Relaxed structures from a DFT study of these cases:
- a (100) superlattice of rutile TiO2 and SnO2; 5 and 1 cation planes in turn, stress-free
- rutile SnO2; stress-free

They can include metastable forms, forms that only their symmetry keeps from distorting, and reference structures, such as a clean host or a free molecule. Many lattices were held, and may come from another functional. Learned potentials proposed many of the starting structures, and made any amorphous part.

A crystal, started in the rutile structure (SnTi5O12), relaxed in PBEsol with the lattice free:
{"group": "P2", "cell": {"a": 4.623, "b": 2.987, "c": 13.895, "beta": 90.03}, "sites": [["O", "2e", 0.1938, 0.9936, 0.4011], ["O", "2e", 0.195, 0.994, 0.7277], ["O", "2e", 0.2083, 0.9939, 0.07], ["O", "2e", 0.3029, 0.4935, 0.2366], ["O", "2e", 0.3065, 0.4937, 0.5646], ["O", "2e", 0.3108, 0.4942, 0.8911], ["Sn", "1a", 0, 0.4943, 0], ["Ti", "1d", 0.5, 0.025, 0.5], ["Ti", "2e", 0.0005, 0.5242, 0.6635], ["Ti", "2e", 0.4995, 0.0159, 0.1732]]}

A crystal, started in the rutile structure (SnTi5O12), relaxed in r2SCAN+rVV10 with the lattice free:
{"group": "P2/m", "cell": {"a": 4.61, "b": 2.991, "c": 13.854, "beta": 90.03}, "sites": [["O", "2m", 0.1933, 0, 0.4009], ["O", "2m", 0.1947, 0, 0.7278], ["O", "2m", 0.208, 0, 0.0696], ["O", "2n", 0.3032, 0.5, 0.2363], ["O", "2n", 0.307, 0.5, 0.5646], ["O", "2n", 0.3098, 0.5, 0.8915], ["Sn", "1b", 0, 0.5, 0], ["Ti", "1g", 0.5, 0, 0.5], ["Ti", "2m", 0.5, 0, 0.1728], ["Ti", "2n", 0.0006, 0.5, 0.6636]]}

A crystal, started in the rutile structure (SnTi5O12), relaxed in LDA with the lattice free:
{"group": "P2/m", "cell": {"a": 4.58, "b": 2.962, "c": 13.767, "beta": 90.02}, "sites": [["O", "2m", 0.1935, 0, 0.4012], ["O", "2m", 0.1944, 0, 0.7274], ["O", "2m", 0.2093, 0, 0.0702], ["O", "2n", 0.3033, 0.5, 0.2368], ["O", "2n", 0.3069, 0.5, 0.5646], ["O", "2n", 0.3098, 0.5, 0.8909], ["Sn", "1b", 0, 0.5, 0], ["Ti", "1g", 0.5, 0, 0.5], ["Ti", "2m", 0.4998, 0, 0.8265], ["Ti", "2n", 0.0006, 0.5, 0.6633]]}
